Relaxed surfaces of MgPd5Te (P4/mmm)

Miller indices refer to the conventional cell with roughly a = 4.1 Å, c = 7.4 Å. A slab's termination, or an adsorbate's site, needn't be the most stable one. Unless it was free, the lattice is the bulk crystal's, which may come from another functional.

A (112) slab (4 Mg, 20 Pd and 4 Te atoms), relaxed in r2SCAN:
28
Lattice="5.6965 0 0 0 9.2752 0 0 0 21.1691" pbc="T T F"
Te 0 1.274 7.032
Pd 1.453 3.525 7.251
Pd 4.244 3.525 7.251
Mg 0 5.826 7.287
Pd 2.848 5.86 7.331
Pd 1.374 8.247 7.388
Pd 4.322 8.247 7.388
Pd 1.409 1.62 9.313
Pd 4.287 1.62 9.313
Pd 0 4.045 9.538
Mg 2.848 4.028 9.538
Te 2.848 8.711 9.46
Pd 1.432 6.428 9.567
Pd 4.264 6.428 9.567
Mg 0 2.277 11.631
Pd 2.848 2.26 11.632
Pd 1.416 9.152 11.602
Pd 4.28 9.152 11.602
Te 0 6.869 11.709
Pd 1.439 4.685 11.857
Pd 4.258 4.685 11.857
Pd 0 0.445 13.838
Pd 1.474 7.334 13.781
Pd 4.223 7.334 13.781
Mg 2.848 0.48 13.883
Pd 1.396 2.78 13.918
Pd 4.301 2.78 13.918
Te 2.848 5.031 14.137

A (112) slab with C added as an adsorbate (1 C, 4 Mg, 20 Pd and 4 Te atoms), relaxed in r2SCAN with the first 14 atoms held:
29
Lattice="5.6965 0 0 0 9.2752 0 0 0 21.1691" pbc="T T F"
Te 0 1.274 5.782
Pd 1.453 3.525 6.001
Pd 4.244 3.525 6.001
Mg 0 5.826 6.037
Pd 2.848 5.86 6.081
Pd 1.374 8.247 6.138
Pd 4.322 8.247 6.138
Pd 1.409 1.62 8.063
Pd 4.287 1.62 8.063
Te 2.848 8.711 8.21
Pd 0 4.045 8.288
Mg 2.848 4.028 8.288
Pd 1.432 6.428 8.317
Pd 4.264 6.428 8.317
Mg 0 2.307 10.348
Pd 2.848 2.264 10.403
Te 0 6.867 10.426
Pd 1.409 9.165 10.355
Pd 4.287 9.165 10.355
Pd 1.454 4.681 10.663
Pd 4.243 4.681 10.663
Pd 1.464 7.326 12.523
Pd 4.233 7.326 12.523
Mg 2.848 0.405 12.609
Pd 0 0.378 12.669
Pd 1.432 2.794 12.751
Pd 4.265 2.794 12.751
Te 2.848 5.096 13.025
C 0 1.965 13.655

A (112) slab (4 Mg, 20 Pd and 4 Te atoms), relaxed in HSE06+D4 with the first 14 atoms held:
28
Lattice="5.6965 0 0 0 9.2752 0 0 0 21.1691" pbc="T T F"
Te 0 1.274 5.782
Pd 1.453 3.525 6.001
Pd 4.244 3.525 6.001
Mg 0 5.826 6.037
Pd 2.848 5.86 6.081
Pd 1.374 8.247 6.138
Pd 4.322 8.247 6.138
Pd 1.409 1.62 8.063
Pd 4.287 1.62 8.063
Te 2.848 8.711 8.21
Pd 0 4.045 8.288
Mg 2.848 4.028 8.288
Pd 1.432 6.428 8.317
Pd 4.264 6.428 8.317
Pd 1.409 9.102 10.296
Pd 4.288 9.102 10.296
Mg 0 2.249 10.365
Pd 2.848 2.232 10.357
Te 0 6.842 10.409
Pd 1.43 4.674 10.576
Pd 4.267 4.674 10.576
Pd 1.482 7.249 12.441
Pd 4.215 7.249 12.441
Pd 0 0.395 12.525
Mg 2.848 0.44 12.534
Pd 1.401 2.758 12.64
Pd 4.295 2.758 12.64
Te 2.848 4.979 12.771

A (112) slab with C added as an adsorbate (1 C, 4 Mg, 20 Pd and 4 Te atoms), relaxed in HSE06+D4 with the first 14 atoms held:
29
Lattice="5.6965 0 0 0 9.2752 0 0 0 21.1691" pbc="T T F"
Te 0 1.274 5.782
Pd 1.453 3.525 6.001
Pd 4.244 3.525 6.001
Mg 0 5.826 6.037
Pd 2.848 5.86 6.081
Pd 1.374 8.247 6.138
Pd 4.322 8.247 6.138
Pd 1.409 1.62 8.063
Pd 4.287 1.62 8.063
Te 2.848 8.711 8.21
Pd 0 4.045 8.288
Mg 2.848 4.028 8.288
Pd 1.432 6.428 8.317
Pd 4.264 6.428 8.317
Mg 0 2.272 10.31
Pd 1.403 9.097 10.303
Pd 4.294 9.097 10.303
Pd 2.848 2.218 10.373
Te 0 6.817 10.397
Pd 1.445 4.643 10.632
Pd 4.252 4.643 10.632
Mg 2.848 0.333 12.523
Pd 1.463 7.25 12.469
Pd 4.234 7.25 12.469
Pd 0 0.328 12.608
Pd 1.426 2.732 12.713
Pd 4.271 2.732 12.713
Te 2.848 5.029 12.915
C 0 1.9 13.575
